Relaxed crystal structures

CsTaSe3 (P63mc), relaxed in r2SCAN+rVV10:
{"group": "P6_3mc", "cell": {"a": 7.534, "c": 6.13}, "sites": [["Cs", "2b", "1/3", "2/3", 0.75], ["Ta", "2a", 0, 0, 0.0441], ["Se", "6c", 0.1605, -0.1605, 0.2524]]}

CsTaSe5 (P21), relaxed in r2SCAN+rVV10:
{"group": "P2_1", "cell": {"a": 8.813, "b": 6.832, "c": 8.452, "beta": 119.96}, "sites": [["Cs", "2a", 0.6306, 0, 0.3503], ["Ta", "2a", 0.0371, -0.0436, -0.0603], ["Se", "2a", 0.2161, 0.2014, 0.2258], ["Se", "2a", -0.0417, 0.2842, -0.2311], ["Se", "2a", -0.2508, 0.1782, -0.1425], ["Se", "2a", 0.2968, 0.0508, -0.1369], ["Se", "2a", 0.07, -0.1694, -0.3217]]}

CsTaSe5 (P21), relaxed in r2SCAN+rVV10:
{"group": "P2_1", "cell": {"a": 9.747, "b": 5.895, "c": 7.82, "beta": 97.12}, "sites": [["Cs", "2a", 0.6618, 0, 0.3168], ["Ta", "2a", 0.1468, -0.0355, 0.1356], ["Se", "2a", 0.0833, 0.3013, 0.319], ["Se", "2a", 0.0551, 0.2054, -0.129], ["Se", "2a", -0.307, 0.1153, -0.1464], ["Se", "2a", 0.2236, -0.0037, -0.5512], ["Se", "2a", 0.3689, -0.0453, 0.0011]]}

CsTaS5 (P21), relaxed in r2SCAN+rVV10:
{"group": "P2_1", "cell": {"a": 8.972, "b": 5.857, "c": 8.503, "beta": 111.84}, "sites": [["Cs", "2a", 0.7434, 0, 0.5358], ["Ta", "2a", 0.1688, 0.0216, -0.0295], ["S", "2a", 0.0132, 0.2057, 0.1068], ["S", "2a", 0.1004, 0.3159, -0.2415], ["S", "2a", -0.3816, 0.3096, -0.1739], ["S", "2a", 0.2024, 0.0092, -0.2942], ["S", "2a", 0.4266, 0.1594, 0.1558]]}

CsTaSe3 (Pnma), relaxed in r2SCAN+rVV10:
{"group": "Pnma", "cell": {"a": 10.354, "b": 3.701, "c": 15.465}, "sites": [["Cs", "4c", -0.0324, 0.25, 0.1648], ["Ta", "4c", 0.1529, 0.25, 0.5682], ["Se", "4c", 0.0202, 0.25, 0.4033], ["Se", "4c", 0.2117, 0.25, -0.0053], ["Se", "4c", 0.2481, 0.25, 0.7064]]}

Rb3TaSe5 (P63/m), relaxed in r2SCAN+rVV10:
{"group": "P6_3/m", "cell": {"a": 10.149, "c": 6.087}, "sites": [["Rb", "6h", 0.0172, 0.3969, 0.25], ["Ta", "2b", 0, 0, 0], ["Se", "4f", "1/3", "2/3", 0.556], ["Se", "6h", 0.2113, 0.2026, 0.25]]}

CsTaSe5 (C2), relaxed in r2SCAN+rVV10:
{"group": "I2", "cell": {"a": 13.326, "b": 6.071, "c": 11.077, "beta": 90.68}, "sites": [["Cs", "2a", 0, 0.8014, 0], ["Cs", "2b", 0, 0.25, 0.5], ["Ta", "4c", 0.2542, 0.0037, 0.2747], ["Se", "4c", 0.2496, 0.3066, 0.4317], ["Se", "4c", 0.3854, 0.2785, 0.1543], ["Se", "4c", 0.1094, 0.2804, 0.1514], ["Se", "4c", 0.3461, 0.04, 0.7468], ["Se", "4c", 0.2594, 0.3036, 0.8643]]}

CsTaSe6 (C2), relaxed in r2SCAN+rVV10:
{"group": "I2", "cell": {"a": 14.349, "b": 6.109, "c": 11.292, "beta": 89.85}, "sites": [["Cs", "2a", 0, 0.7797, 0], ["Cs", "2b", 0, 0.29, 0.5], ["Ta", "4c", 0.2261, 0.0145, 0.253], ["Se", "4c", 0.2503, 0.2929, 0.429], ["Se", "4c", 0.3836, 0.2725, 0.1561], ["Se", "4c", 0.1294, 0.308, 0.1557], ["Se", "4c", 0.2472, 0.2962, 0.9058], ["Se", "4c", 0.3742, 0.3526, 0.7772], ["Se", "4c", 0.1215, 0.2267, 0.7793]]}
